Relaxed structures from a DFT study of Zr on Si's site at the antiphase boundary on (110) in SiC (F-43m)

They can include metastable forms and reference structures, such as a clean host or a free molecule. Learned potentials proposed many of the starting structures, and made any amorphous part.

A guest at one site (C176Si175Zr), relaxed in r2SCAN:
352
Lattice="6.1609 -8.7129 0 6.1609 8.7129 0 0 0 34.0665" pbc="T T T"
Si 7.7 -6.341 0.619
Si 4.621 -1.975 0.644
Si 10.779 -1.975 0.644
C 3.092 -0.903 0.639
C 6.147 7.81 0.639
Si 4.62 -6.329 0.664
C 6.16 -5.24 0.671
Si 1.539 -1.976 0.652
Si 7.7 -1.973 0.662
C 6.161 -0.884 0.668
C 9.24 -0.884 0.668
Si 4.62 2.383 0.664
Si 7.7 2.384 0.666
C 3.079 3.472 0.672
C 6.16 3.475 0.672
C 9.24 3.475 0.672
C 1.539 1.168 2.023
Si 6.145 -8.537 2.181
Si 3.074 -4.142 2.215
Si 6.133 -4.12 2.206
Si 9.267 -4.12 2.207
C 7.7 -3.059 2.202
C 4.603 -3.035 2.184
Si 3.094 0.176 2.181
Si 6.161 0.206 2.216
Si 9.239 0.206 2.216
C 4.619 1.297 2.202
C 7.7 1.295 2.201
C 10.781 1.297 2.201
Si 6.165 4.571 2.215
C 4.636 5.678 2.184
C 7.7 5.661 2.198
Si 4.578 -6.317 3.739
Si 1.539 -1.967 3.736
Si 4.614 -1.964 3.735
Si 7.7 -1.971 3.738
Si 10.786 -1.964 3.735
Si 4.661 2.396 3.739
Si 7.7 2.386 3.737
Zr 7.7 -6.341 3.755
C 5.987 -5.115 3.78
C 3.077 -0.877 3.771
C 6.16 -0.884 3.773
C 9.24 -0.884 3.773
C 6.187 3.478 3.774
C 9.213 3.478 3.774
C 3.252 3.598 3.78
C 6.162 7.836 3.771
Si 3.074 -4.136 5.33
Si 6.127 -4.107 5.344
Si 9.273 -4.107 5.344
C 7.7 -3.06 5.256
C 4.598 -3.029 5.27
Si 6.161 0.21 5.33
Si 9.239 0.21 5.329
C 4.617 1.294 5.256
C 7.7 1.293 5.253
C 10.783 1.294 5.255
Si 6.166 4.577 5.33
C 4.641 5.684 5.27
C 7.7 5.66 5.256
Si 6.139 -8.543 5.368
Si 3.1 0.169 5.369
C 1.539 1.151 5.464
Si 4.618 -6.338 6.782
Si 7.7 -6.326 6.842
Si 1.539 -1.988 6.794
Si 4.628 -1.987 6.805
Si 7.7 -1.98 6.785
Si 10.772 -1.987 6.805
Si 4.622 2.375 6.782
Si 7.7 2.375 6.779
C 6.154 -5.237 6.915
C 3.098 -0.918 6.949
C 6.161 -0.886 6.915
C 9.239 -0.886 6.915
C 3.086 3.476 6.915
C 6.161 3.47 6.91
C 9.24 3.47 6.91
C 6.142 7.795 6.949
C 6.163 -4.563 8.411
C 3.078 -0.197 8.41
C 6.161 -0.199 8.402
C 9.24 -0.199 8.402
C 3.076 4.15 8.411
C 6.158 4.154 8.4
C 9.243 4.153 8.401
C 6.162 8.516 8.41
Si 4.627 -3.471 8.539
Si 7.7 -3.464 8.535
Si 4.62 0.895 8.533
Si 7.7 0.895 8.53
Si 10.78 0.895 8.533
Si 4.613 5.241 8.539
Si 7.701 5.244 8.534
Si 1.54 0.9 8.562
Si 6.162 -5.661 9.99
Si 3.079 -1.299 9.989
Si 6.16 -1.3 9.982
Si 9.241 -1.3 9.982
Si 3.077 3.052 9.99
Si 6.16 3.055 9.982
Si 9.241 3.055 9.982
Si 6.161 7.414 9.988
C 4.619 -2.381 10.058
C 7.7 -2.382 10.057
C 1.539 1.971 10.085
C 4.62 1.973 10.058
C 7.7 1.974 10.055
C 10.781 1.973 10.058
C 4.621 6.332 10.058
C 7.7 6.331 10.057
C 6.16 -4.56 11.537
C 3.08 -0.206 11.541
C 6.161 -0.205 11.534
C 9.241 -0.204 11.534
C 3.08 4.153 11.537
C 6.16 4.152 11.533
C 9.241 4.152 11.533
C 6.16 8.507 11.541
Si 4.62 -3.473 11.571
Si 7.701 -3.474 11.571
Si 1.54 0.879 11.586
Si 4.62 0.881 11.571
Si 7.701 0.882 11.569
Si 10.781 0.881 11.571
Si 4.621 5.24 11.571
Si 7.701 5.238 11.57
Si 6.161 -5.654 13.089
C 4.621 -2.386 13.104
C 7.701 -2.385 13.103
Si 3.081 -1.299 13.089
Si 6.161 -1.298 13.086
Si 9.241 -1.298 13.086
C 1.54 1.972 13.112
C 4.62 1.971 13.103
C 7.701 1.971 13.101
C 10.781 1.971 13.103
Si 3.08 3.059 13.088
Si 6.16 3.059 13.085
Si 9.241 3.059 13.085
C 4.62 6.327 13.104
C 7.701 6.327 13.103
Si 6.16 7.414 13.089
C 6.161 -4.562 14.63
Si 4.621 -3.474 14.636
Si 7.701 -3.473 14.636
C 3.08 -0.207 14.631
C 6.161 -0.206 14.628
C 9.241 -0.206 14.628
Si 1.54 0.883 14.641
Si 4.62 0.883 14.636
Si 7.701 0.883 14.635
Si 10.782 0.883 14.636
C 6.161 4.15 14.628
C 9.241 4.15 14.628
C 3.08 4.15 14.63
Si 4.62 5.239 14.636
Si 7.701 5.239 14.636
C 6.161 8.506 14.631
Si 6.161 -5.653 16.173
C 4.621 -2.385 16.172
C 7.701 -2.385 16.171
Si 3.08 -1.297 16.173
Si 6.161 -1.297 16.171
Si 9.241 -1.297 16.171
C 1.54 1.971 16.175
C 4.62 1.971 16.171
C 7.701 1.971 16.171
C 10.782 1.971 16.171
Si 3.08 3.059 16.173
Si 6.161 3.059 16.171
Si 9.241 3.059 16.171
C 4.621 6.328 16.172
C 7.701 6.327 16.172
Si 6.161 7.415 16.173
C 6.161 -4.563 17.714
Si 4.621 -3.474 17.707
Si 7.701 -3.474 17.707
C 3.08 -0.207 17.715
C 6.161 -0.206 17.714
C 9.241 -0.206 17.714
Si 1.54 0.882 17.709
Si 4.621 0.883 17.707
Si 7.701 0.883 17.707
Si 10.782 0.882 17.707
C 6.161 4.15 17.714
C 9.241 4.15 17.714
C 3.08 4.15 17.714
Si 4.621 5.239 17.707
Si 7.701 5.239 17.707
C 6.161 8.506 17.715
C 4.621 -2.386 19.24
C 7.701 -2.385 19.24
C 1.54 1.971 19.24
C 4.621 1.971 19.24
C 7.701 1.971 19.239
C 10.782 1.971 19.24
C 4.621 6.327 19.24
C 7.701 6.327 19.24
Si 6.161 -5.655 19.257
Si 3.081 -1.298 19.257
Si 6.161 -1.298 19.256
Si 9.241 -1.298 19.256
Si 3.08 3.058 19.257
Si 6.161 3.058 19.256
Si 9.242 3.058 19.256
Si 6.161 7.414 19.257
C 6.161 -4.561 20.807
Si 4.621 -3.475 20.771
Si 7.701 -3.475 20.771
C 3.081 -0.205 20.807
C 6.161 -0.205 20.807
C 9.242 -0.205 20.807
Si 1.54 0.881 20.771
Si 4.621 0.881 20.771
Si 7.701 0.882 20.771
Si 10.782 0.881 20.771
C 3.081 4.152 20.807
C 6.161 4.151 20.807
C 9.242 4.151 20.807
Si 4.621 5.238 20.771
Si 7.701 5.238 20.771
C 6.161 8.508 20.807
C 4.621 -2.383 22.283
C 7.701 -2.383 22.283
C 1.54 1.973 22.282
C 4.621 1.973 22.283
C 7.701 1.973 22.283
C 10.782 1.973 22.283
C 4.621 6.33 22.283
C 7.701 6.329 22.283
Si 6.161 -5.658 22.357
Si 3.081 -1.302 22.357
Si 6.161 -1.302 22.358
Si 9.242 -1.302 22.358
Si 3.081 3.055 22.357
Si 6.161 3.054 22.358
Si 9.242 3.054 22.358
Si 6.161 7.411 22.357
Si 4.621 -3.465 23.806
Si 7.701 -3.465 23.806
Si 1.54 0.891 23.805
Si 4.621 0.891 23.806
Si 7.701 0.891 23.807
Si 10.782 0.891 23.806
Si 4.621 5.248 23.806
Si 7.701 5.247 23.806
C 6.161 -4.558 23.936
C 3.081 -0.202 23.935
C 6.161 -0.202 23.936
C 9.242 -0.202 23.936
C 3.081 4.154 23.935
C 6.161 4.154 23.936
C 9.242 4.154 23.936
C 6.161 8.51 23.935
C 6.161 -5.246 25.42
C 3.081 -0.891 25.42
C 6.161 -0.89 25.421
C 9.241 -0.89 25.421
C 3.08 3.466 25.42
C 6.161 3.466 25.421
C 9.241 3.466 25.421
C 6.161 7.822 25.42
Si 7.701 -6.34 25.548
Si 4.621 -6.34 25.551
Si 1.54 -1.984 25.551
Si 4.621 -1.984 25.55
Si 7.701 -1.983 25.551
Si 10.781 -1.984 25.55
Si 4.621 2.373 25.551
Si 7.701 2.373 25.552
Si 6.161 -8.504 26.997
Si 3.081 -4.148 27
Si 6.161 -4.147 26.999
Si 9.241 -4.147 26.999
Si 3.08 0.209 26.997
Si 6.161 0.21 27.001
Si 9.241 0.21 27.001
Si 6.161 4.565 27
C 4.621 -3.066 27.073
C 7.701 -3.065 27.075
C 1.54 1.29 27.068
C 4.621 1.291 27.074
C 7.701 1.291 27.075
C 10.782 1.291 27.074
C 4.621 5.647 27.073
C 7.701 5.646 27.073
C 6.161 -5.244 28.549
C 3.081 -0.888 28.547
C 3.08 3.469 28.549
C 6.161 7.824 28.547
Si 4.621 -6.33 28.586
Si 7.701 -6.331 28.578
Si 1.54 -1.975 28.585
Si 4.621 -1.974 28.585
Si 7.701 -1.973 28.587
Si 10.781 -1.974 28.585
C 6.161 -0.887 28.551
C 9.241 -0.887 28.551
Si 4.62 2.382 28.586
Si 7.701 2.382 28.588
C 6.161 3.469 28.551
C 9.241 3.469 28.551
Si 6.161 -8.508 30.096
Si 3.08 -4.151 30.102
Si 6.161 -4.15 30.1
Si 9.241 -4.15 30.1
C 4.621 -3.063 30.116
C 7.701 -3.062 30.119
Si 3.08 0.205 30.096
Si 6.161 0.206 30.103
Si 9.241 0.206 30.103
C 1.54 1.291 30.103
C 4.62 1.293 30.119
C 7.701 1.293 30.12
C 10.782 1.293 30.119
Si 6.16 4.562 30.102
C 4.62 5.65 30.116
C 7.701 5.649 30.117
Si 7.701 -6.331 31.629
C 6.162 -5.243 31.64
Si 1.54 -1.976 31.65
Si 4.622 -1.977 31.649
Si 10.78 -1.977 31.649
C 3.081 -0.888 31.638
C 6.161 -0.885 31.647
C 9.241 -0.885 31.647
C 3.079 3.47 31.64
C 6.16 3.47 31.646
C 9.241 3.47 31.646
C 6.16 7.825 31.638
Si 4.621 -6.331 31.652
Si 7.701 -1.974 31.654
Si 4.62 2.382 31.652
Si 7.701 2.382 31.654
C 1.539 1.296 33.148
Si 6.161 -8.507 33.177
Si 3.081 -4.153 33.189
Si 6.162 -4.155 33.186
Si 9.238 -4.155 33.186
C 4.625 -3.07 33.182
C 7.7 -3.063 33.191
Si 3.079 0.205 33.177
Si 6.161 0.207 33.191
Si 9.24 0.207 33.191
C 4.62 1.296 33.191
C 7.7 1.297 33.193
C 10.781 1.296 33.191
Si 6.159 4.56 33.189
C 4.615 5.643 33.182
C 7.7 5.646 33.186

A guest at one site (C176Si175Zr), relaxed in r2SCAN:
352
Lattice="6.1609 -8.7129 0 6.1609 8.7129 0 0 0 34.0665" pbc="T T T"
C 6.16 7.716 0.491
Si 4.592 -6.295 0.648
Si 7.728 -6.295 0.648
Si 1.552 -2 0.632
Si 10.768 -2 0.632
C 6.16 -5.235 0.671
Si 4.621 -1.974 0.665
Si 7.699 -1.974 0.665
C 3.079 -0.881 0.673
C 6.16 -0.883 0.674
C 9.241 -0.881 0.673
Si 4.625 2.392 0.665
Si 7.695 2.393 0.665
C 3.098 3.504 0.655
C 6.16 3.485 0.671
C 9.222 3.504 0.655
Zr 6.16 -8.525 2.242
Si 3.074 -4.14 2.221
Si 6.16 -4.147 2.22
Si 9.245 -4.14 2.221
C 4.619 -3.059 2.204
C 7.701 -3.059 2.204
Si 3.119 0.22 2.22
Si 6.16 0.209 2.221
Si 9.2 0.22 2.22
C 4.646 1.303 2.205
C 7.674 1.303 2.204
C 1.706 1.422 2.2
C 10.613 1.422 2.2
Si 6.16 4.571 2.222
C 4.624 5.665 2.208
C 7.695 5.665 2.208
Si 4.62 -1.974 3.743
Si 7.699 -1.975 3.743
Si 4.625 2.392 3.743
Si 7.695 2.392 3.743
Si 4.591 -6.295 3.755
Si 7.728 -6.295 3.755
C 6.16 -5.238 3.776
Si 1.554 -2.006 3.787
Si 10.766 -2.006 3.787
C 3.078 -0.884 3.778
C 6.16 -0.886 3.777
C 9.242 -0.884 3.778
C 3.097 3.498 3.795
C 6.16 3.481 3.78
C 9.223 3.498 3.795
C 6.16 7.695 3.991
Si 6.16 -4.143 5.334
C 4.62 -3.064 5.261
C 7.7 -3.064 5.261
Si 3.079 0.212 5.333
Si 6.16 0.211 5.33
Si 9.24 0.212 5.333
C 1.537 1.293 5.256
C 4.62 1.295 5.256
C 7.7 1.295 5.256
C 10.782 1.294 5.256
Si 6.16 4.56 5.348
C 4.604 5.623 5.296
C 7.715 5.623 5.297
Si 6.16 -8.514 5.393
Si 3.083 -4.152 5.356
Si 9.236 -4.152 5.356
Si 4.625 -6.347 6.791
Si 7.694 -6.347 6.791
Si 1.539 -1.981 6.801
Si 4.62 -1.982 6.785
Si 7.7 -1.982 6.785
Si 10.781 -1.982 6.8
Si 4.618 2.368 6.787
Si 7.702 2.368 6.787
C 6.16 -5.246 6.914
C 3.08 -0.888 6.916
C 6.16 -0.888 6.914
C 9.24 -0.888 6.916
C 3.073 3.454 6.927
C 6.16 3.459 6.922
C 9.247 3.455 6.927
C 6.16 7.832 6.967
C 6.16 -4.559 8.401
C 3.078 -0.202 8.404
C 6.16 -0.204 8.402
C 9.242 -0.202 8.404
C 3.078 4.151 8.407
C 6.16 4.152 8.405
C 9.242 4.151 8.407
C 6.16 8.505 8.44
Si 4.62 -3.466 8.532
Si 7.701 -3.466 8.532
Si 1.535 0.888 8.543
Si 4.619 0.889 8.533
Si 7.701 0.889 8.533
Si 10.785 0.887 8.543
Si 4.619 5.246 8.539
Si 7.701 5.246 8.539
Si 6.16 -5.658 9.983
Si 3.079 -1.304 9.984
Si 6.16 -1.304 9.981
Si 9.241 -1.304 9.984
Si 3.08 3.054 9.986
Si 6.16 3.053 9.984
Si 9.24 3.054 9.986
Si 6.16 7.406 10
C 4.62 -2.385 10.056
C 7.7 -2.385 10.056
C 1.54 1.974 10.061
C 4.62 1.972 10.057
C 7.7 1.972 10.057
C 10.78 1.974 10.061
C 4.619 6.326 10.064
C 7.701 6.326 10.064
C 6.16 -4.562 11.534
C 3.079 -0.206 11.534
C 6.16 -0.207 11.533
C 9.241 -0.206 11.534
C 3.079 4.15 11.537
C 6.16 4.149 11.536
C 9.241 4.15 11.537
C 6.16 8.507 11.544
Si 4.62 -3.476 11.57
Si 7.701 -3.476 11.57
Si 1.539 0.881 11.573
Si 4.62 0.88 11.569
Si 7.7 0.88 11.569
Si 10.781 0.881 11.573
Si 4.619 5.235 11.574
Si 7.701 5.235 11.574
Si 6.16 -5.655 13.086
C 4.62 -2.386 13.101
C 7.7 -2.387 13.101
Si 3.079 -1.299 13.086
Si 6.16 -1.299 13.084
Si 9.241 -1.299 13.086
C 1.539 1.97 13.104
C 4.62 1.969 13.102
C 7.701 1.969 13.102
C 10.781 1.97 13.103
Si 3.08 3.057 13.087
Si 6.16 3.056 13.086
Si 9.241 3.057 13.087
C 4.62 6.326 13.104
C 7.7 6.326 13.104
Si 6.16 7.414 13.091
C 6.16 -4.564 14.628
Si 4.62 -3.475 14.634
Si 7.701 -3.475 14.634
C 3.08 -0.208 14.628
C 6.16 -0.208 14.627
C 9.241 -0.208 14.628
Si 1.539 0.882 14.636
Si 4.62 0.881 14.634
Si 7.7 0.881 14.634
Si 10.781 0.882 14.636
C 3.08 4.149 14.628
C 6.16 4.148 14.628
C 9.241 4.149 14.628
Si 4.62 5.238 14.636
Si 7.701 5.238 14.636
C 6.16 8.505 14.631
Si 6.16 -5.654 16.17
C 4.62 -2.386 16.17
C 7.701 -2.386 16.17
Si 3.08 -1.298 16.17
Si 6.16 -1.298 16.17
Si 9.241 -1.298 16.17
C 1.54 1.971 16.171
C 4.62 1.97 16.17
C 7.701 1.97 16.17
C 10.781 1.971 16.171
Si 3.08 3.059 16.171
Si 6.16 3.058 16.171
Si 9.241 3.059 16.171
C 4.62 6.327 16.171
C 7.7 6.327 16.171
Si 6.16 7.415 16.172
C 6.16 -4.563 17.712
Si 4.62 -3.474 17.706
Si 7.701 -3.474 17.706
C 3.08 -0.207 17.713
C 6.16 -0.207 17.712
C 9.241 -0.207 17.713
Si 1.539 0.882 17.706
Si 4.62 0.882 17.706
Si 7.701 0.882 17.706
Si 10.781 0.882 17.706
C 3.08 4.149 17.713
C 6.16 4.149 17.713
C 9.241 4.149 17.713
Si 4.62 5.238 17.706
Si 7.701 5.238 17.706
C 6.16 8.506 17.713
C 4.62 -2.386 19.238
C 7.701 -2.386 19.238
C 1.54 1.971 19.238
C 4.62 1.971 19.238
C 7.701 1.971 19.238
C 10.781 1.971 19.238
C 4.62 6.327 19.238
C 7.701 6.327 19.238
Si 6.16 -5.654 19.255
Si 3.08 -1.298 19.255
Si 6.16 -1.298 19.255
Si 9.241 -1.298 19.255
Si 3.08 3.058 19.255
Si 6.16 3.058 19.255
Si 9.241 3.058 19.255
Si 6.16 7.415 19.255
C 6.16 -4.561 20.805
Si 4.62 -3.475 20.77
Si 7.701 -3.475 20.77
C 3.08 -0.205 20.805
C 6.16 -0.205 20.806
C 9.241 -0.205 20.805
Si 1.54 0.882 20.769
Si 4.62 0.882 20.77
Si 7.701 0.882 20.77
Si 10.781 0.882 20.769
C 3.08 4.152 20.805
C 6.16 4.151 20.805
C 9.241 4.152 20.805
Si 4.62 5.238 20.769
Si 7.701 5.238 20.769
C 6.16 8.508 20.805
C 4.62 -2.382 22.282
C 7.701 -2.382 22.282
C 1.54 1.974 22.281
C 4.62 1.974 22.282
C 7.701 1.974 22.282
C 10.781 1.974 22.281
C 4.62 6.33 22.281
C 7.7 6.33 22.281
Si 6.16 -5.657 22.356
Si 3.08 -1.301 22.356
Si 6.16 -1.301 22.356
Si 9.241 -1.301 22.356
Si 3.08 3.055 22.355
Si 6.16 3.055 22.356
Si 9.241 3.055 22.355
Si 6.16 7.411 22.354
Si 4.62 -3.464 23.805
Si 7.701 -3.464 23.805
Si 1.539 0.892 23.803
Si 4.62 0.892 23.805
Si 7.701 0.892 23.805
Si 10.782 0.892 23.803
Si 4.62 5.248 23.803
Si 7.701 5.248 23.803
C 6.16 -4.557 23.934
C 3.08 -0.201 23.934
C 6.16 -0.201 23.935
C 9.241 -0.201 23.934
C 3.08 4.155 23.933
C 6.16 4.155 23.934
C 9.241 4.155 23.933
C 6.16 8.511 23.93
C 6.16 -5.244 25.419
C 3.08 -0.889 25.419
C 6.16 -0.889 25.42
C 9.241 -0.889 25.419
C 3.08 3.467 25.418
C 6.16 3.467 25.419
C 9.241 3.467 25.418
C 6.16 7.824 25.413
Si 4.62 -6.338 25.548
Si 7.7 -6.338 25.548
Si 1.54 -1.982 25.547
Si 4.62 -1.982 25.55
Si 7.701 -1.982 25.55
Si 10.781 -1.982 25.547
Si 4.62 2.374 25.549
Si 7.701 2.374 25.55
Si 6.16 -8.502 26.989
Si 3.08 -4.146 26.996
Si 6.16 -4.144 26.998
Si 9.241 -4.146 26.996
Si 3.079 0.211 26.998
Si 6.16 0.211 26.999
Si 9.241 0.211 26.998
Si 6.16 4.567 26.997
C 4.62 -3.064 27.073
C 7.701 -3.064 27.073
C 1.539 1.293 27.07
C 4.62 1.292 27.073
C 7.701 1.292 27.073
C 10.781 1.293 27.07
C 4.62 5.647 27.069
C 7.701 5.647 27.069
C 6.16 -5.24 28.549
C 3.079 -0.886 28.549
C 9.241 -0.886 28.549
C 3.08 3.471 28.546
C 6.16 3.47 28.548
C 9.241 3.471 28.546
C 6.16 7.826 28.532
Si 4.62 -6.327 28.582
Si 7.701 -6.327 28.582
Si 1.539 -1.973 28.579
Si 4.62 -1.972 28.586
Si 7.701 -1.972 28.586
Si 10.781 -1.973 28.579
C 6.16 -0.885 28.551
Si 4.62 2.384 28.585
Si 7.701 2.384 28.585
Si 6.16 -8.504 30.075
Si 3.081 -4.15 30.097
Si 6.16 -4.147 30.102
Si 9.24 -4.15 30.097
C 4.62 -3.06 30.119
C 7.701 -3.06 30.119
Si 3.079 0.209 30.1
Si 6.16 0.208 30.103
Si 9.241 0.209 30.1
C 1.538 1.296 30.111
C 4.62 1.295 30.118
C 7.701 1.295 30.118
C 10.782 1.296 30.111
Si 6.16 4.563 30.098
C 4.619 5.65 30.11
C 7.701 5.65 30.11
Si 4.622 -6.331 31.646
Si 7.699 -6.331 31.646
C 6.16 -5.239 31.645
Si 1.539 -1.971 31.639
Si 10.781 -1.971 31.639
C 3.079 -0.881 31.645
C 6.16 -0.88 31.648
C 9.241 -0.881 31.646
C 3.075 3.468 31.637
C 6.16 3.47 31.642
C 9.245 3.468 31.637
C 6.16 7.833 31.601
Si 4.62 -1.97 31.653
Si 7.7 -1.97 31.653
Si 4.619 2.382 31.652
Si 7.702 2.382 31.652
Si 6.16 -8.513 33.141
Si 3.08 -4.148 33.172
Si 6.16 -4.146 33.189
Si 9.24 -4.148 33.172
C 4.62 -3.058 33.189
C 7.7 -3.059 33.189
Si 3.079 0.209 33.192
Si 6.16 0.209 33.195
Si 9.24 0.209 33.192
C 1.539 1.299 33.19
C 4.62 1.299 33.195
C 7.7 1.299 33.195
C 10.781 1.299 33.189
Si 6.16 4.562 33.182
C 4.608 5.637 33.163
C 7.712 5.637 33.163
